Relaxed structures: Ca3PdZn8

Films of Ca3PdZn8 with (100) faces were cut to different thicknesses. Each has the bulk's composition, and bare surfaces. Indices refer to the conventional cell of the ordered crystal (C2/m). The in-plane lattice was held at the bulk's, and all atoms relaxed.

Ca3PdZn8 (C2/m), relaxed in r2SCAN+D3(BJ)-ATM:
{"group": "C2/m", "cell": {"a": 9.278, "b": 5.354, "c": 9.148, "beta": 109.69}, "sites": [["Ca", "2a", 0, 0, 0], ["Ca", "4i", 0.1441, 0, 0.4322], ["Pd", "2d", 0, 0.5, 0.5], ["Zn", "4i", 0.0809, 0.5, 0.2447], ["Zn", "4i", 0.1673, 0.5, 0.0017], ["Zn", "8j", 0.168, 0.2508, 0.7552]]}

The (100) surface of Ca3PdZn8 (C2/m), 4.4 Å film, relaxed in r2SCAN:
12
Lattice="5.3871 0 0 0 9.1863 0 0 0 15.9201" pbc="T T F"
Ca 2.694 4.001 6.466
Zn 0 8.119 6.571
Zn 1.42 1.153 6.77
Zn 3.967 1.153 6.77
Zn 0 5.667 7.135
Pd 0 3.037 7.96
Ca 2.694 7.63 7.96
Zn 0 0.407 8.785
Zn 1.42 4.92 9.151
Zn 3.967 4.92 9.151
Zn 0 7.14 9.35
Ca 2.694 2.073 9.454

The (100) surface of Ca3PdZn8 (C2/m), 4.4 Å film, relaxed in PBEsol:
12
Lattice="5.3521 0 0 0 9.1141 0 0 0 15.9201" pbc="T T F"
Ca 2.676 3.968 6.499
Zn 0 8.052 6.576
Zn 1.407 1.145 6.76
Zn 3.945 1.145 6.76
Zn 0 5.607 7.125
Pd 0 3.013 7.96
Ca 2.676 7.57 7.96
Zn 0 0.419 8.796
Zn 1.407 4.881 9.16
Zn 3.945 4.881 9.16
Zn 0 7.088 9.344
Ca 2.676 2.057 9.421

The (100) surface of Ca3PdZn8 (C2/m), 4.4 Å film, relaxed in r2SCAN+D3(BJ)-ATM:
12
Lattice="5.355 0 0 0 9.1474 0 0 0 15.9201" pbc="T T F"
Ca 2.677 3.989 6.466
Zn 0 8.078 6.557
Zn 1.409 1.145 6.76
Zn 3.946 1.145 6.76
Zn 0 5.642 7.138
Pd 0 3.024 7.96
Ca 2.677 7.598 7.96
Zn 0 0.406 8.782
Zn 1.409 4.902 9.16
Zn 3.946 4.902 9.16
Zn 0 7.117 9.363
Ca 2.677 2.059 9.454

The (100) surface of Ca3PdZn8 (C2/m), 8.7 Å film, relaxed in r2SCAN:
24
Lattice="5.3871 0 0 0 9.1863 0 0 0 20.28" pbc="T T F"
Ca 2.694 4.012 6.408
Zn 0 8.006 6.617
Zn 1.34 1.087 6.66
Zn 4.047 1.087 6.66
Zn 0 5.6 7.205
Pd 0 3.03 7.868
Ca 2.694 7.567 7.912
Zn 0 0.383 8.811
Ca 2.694 1.942 9.215
Zn 1.37 4.845 9.294
Zn 4.017 4.845 9.294
Zn 0 7.098 9.464
Zn 2.694 6.605 10.816
Zn 1.324 8.858 10.986
Zn 4.063 8.858 10.986
Ca 0 2.575 11.065
Zn 2.694 4.134 11.469
Pd 2.694 1.487 12.412
Ca 0 6.136 12.368
Zn 2.694 8.103 13.075
Zn 1.353 3.43 13.62
Zn 4.034 3.43 13.62
Zn 2.694 5.697 13.663
Ca 0 0.505 13.872

The (100) surface of Ca3PdZn8 (C2/m), 8.7 Å film, relaxed in PBEsol:
24
Lattice="5.3521 0 0 0 9.1141 0 0 0 20.28" pbc="T T F"
Ca 2.676 3.98 6.46
Zn 0 7.947 6.622
Zn 1.341 1.08 6.672
Zn 4.011 1.08 6.672
Zn 0 5.551 7.214
Pd 0 3.003 7.886
Ca 2.676 7.513 7.933
Zn 0 0.398 8.818
Ca 2.676 1.926 9.223
Zn 1.36 4.799 9.305
Zn 3.992 4.799 9.305
Zn 0 7.045 9.469
Zn 2.676 6.551 10.811
Zn 1.316 8.796 10.975
Zn 4.036 8.796 10.975
Ca 0 2.555 11.057
Zn 2.676 4.084 11.462
Ca 0 6.082 12.347
Pd 2.676 1.478 12.394
Zn 2.676 8.044 13.066
Zn 1.335 3.401 13.608
Zn 4.017 3.401 13.608
Zn 2.676 5.649 13.658
Ca 0 0.502 13.82

The (100) surface of Ca3PdZn8 (C2/m), 8.7 Å film, relaxed in r2SCAN+D3(BJ)-ATM:
24
Lattice="5.355 0 0 0 9.1474 0 0 0 20.28" pbc="T T F"
Ca 2.677 4.001 6.416
Zn 0 7.969 6.617
Zn 1.336 1.079 6.665
Zn 4.018 1.079 6.665
Zn 0 5.576 7.216
Pd 0 3.015 7.878
Ca 2.677 7.536 7.924
Zn 0 0.382 8.812
Ca 2.677 1.938 9.217
Zn 1.36 4.824 9.303
Zn 3.994 4.824 9.303
Zn 0 7.068 9.468
Zn 2.677 6.577 10.812
Zn 1.317 8.821 10.977
Zn 4.038 8.821 10.977
Ca 0 2.559 11.063
Zn 2.677 4.115 11.468
Pd 2.677 1.482 12.402
Ca 0 6.109 12.356
Zn 2.677 8.069 13.064
Zn 1.341 3.418 13.615
Zn 4.014 3.418 13.615
Zn 2.677 5.677 13.663
Ca 0 0.497 13.864

The (100) surface of Ca3PdZn8 (C2/m), 13.1 Å film, relaxed in r2SCAN:
36
Lattice="5.3871 0 0 0 9.1863 0 0 0 24.6399" pbc="T T F"
Ca 2.694 4.029 6.418
Zn 1.345 1.104 6.641
Zn 4.042 1.104 6.641
Zn 0 8.006 6.672
Zn 0 5.585 7.249
Pd 0 3.037 7.875
Ca 2.694 7.563 7.973
Zn 0 0.407 8.78
Ca 2.694 1.984 9.172
Zn 1.375 4.844 9.344
Zn 4.012 4.844 9.344
Zn 0 7.095 9.479
Zn 2.694 6.561 10.894
Zn 1.375 8.834 10.886
Zn 4.012 8.834 10.886
Ca 0 2.569 11.038
Zn 2.694 4.073 11.567
Pd 2.694 1.48 12.32
Ca 0 6.073 12.32
Zn 2.694 8.074 13.073
Ca 0 0.392 13.602
Zn 2.694 5.586 13.746
Zn 1.375 3.312 13.754
Zn 4.012 3.312 13.754
Zn 0 5.051 15.161
Zn 1.375 7.303 15.296
Zn 4.012 7.303 15.296
Ca 2.694 0.976 15.468
Zn 0 2.553 15.86
Ca 2.694 4.584 16.667
Pd 0 9.11 16.765
Zn 0 6.562 17.391
Zn 1.345 1.857 17.999
Zn 4.042 1.857 17.999
Zn 0 4.141 17.968
Ca 2.694 8.118 18.222

The (100) surface of Ca3PdZn8 (C2/m), 13.1 Å film, relaxed in PBEsol:
36
Lattice="5.3521 0 0 0 9.1141 0 0 0 24.6399" pbc="T T F"
Ca 2.676 3.994 6.477
Zn 1.345 1.095 6.666
Zn 4.007 1.095 6.666
Zn 0 7.948 6.688
Zn 0 5.538 7.267
Pd 0 3.009 7.905
Ca 2.676 7.507 7.997
Zn 0 0.415 8.801
Ca 2.676 1.964 9.197
Zn 1.365 4.797 9.363
Zn 3.987 4.797 9.363
Zn 0 7.038 9.49
Zn 2.676 6.51 10.899
Zn 1.361 8.77 10.895
Zn 3.991 8.77 10.895
Ca 0 2.548 11.048
Zn 2.676 4.034 11.569
Pd 2.676 1.469 12.32
Ca 0 6.026 12.32
Zn 2.676 8.017 13.071
Ca 0 0.389 13.592
Zn 1.361 3.282 13.745
Zn 3.991 3.282 13.745
Zn 2.676 5.542 13.741
Zn 0 5.013 15.149
Zn 1.365 7.254 15.277
Zn 3.987 7.254 15.277
Ca 2.676 0.973 15.443
Zn 0 2.522 15.839
Ca 2.676 4.545 16.643
Pd 0 9.042 16.735
Zn 0 6.513 17.373
Zn 1.345 1.842 17.974
Zn 4.007 1.842 17.974
Zn 0 4.103 17.952
Ca 2.676 8.057 18.163

The (100) surface of Ca3PdZn8 (C2/m), 13.1 Å film, relaxed in r2SCAN+D3(BJ)-ATM:
36
Lattice="5.355 0 0 0 9.1474 0 0 0 24.6399" pbc="T T F"
Ca 2.677 4.019 6.435
Zn 1.34 1.095 6.655
Zn 4.015 1.095 6.655
Zn 0 7.969 6.68
Zn 0 5.563 7.271
Pd 0 3.021 7.894
Ca 2.677 7.531 7.992
Zn 0 0.403 8.792
Ca 2.677 1.977 9.186
Zn 1.366 4.823 9.363
Zn 3.989 4.823 9.363
Zn 0 7.064 9.494
Zn 2.677 6.534 10.902
Zn 1.365 8.797 10.891
Zn 3.99 8.797 10.891
Ca 0 2.555 11.045
Zn 2.677 4.057 11.571
Pd 2.677 1.474 12.32
Ca 0 6.048 12.32
Zn 2.677 8.038 13.069
Ca 0 0.393 13.595
Zn 1.365 3.299 13.749
Zn 3.99 3.299 13.749
Zn 2.677 5.561 13.738
Zn 0 5.032 15.146
Zn 1.366 7.273 15.277
Zn 3.989 7.273 15.277
Ca 2.677 0.971 15.454
Zn 0 2.545 15.848
Ca 2.677 4.565 16.648
Pd 0 9.074 16.746
Zn 0 6.533 17.369
Zn 1.34 1.853 17.984
Zn 4.015 1.853 17.984
Zn 0 4.127 17.96
Ca 2.677 8.077 18.205
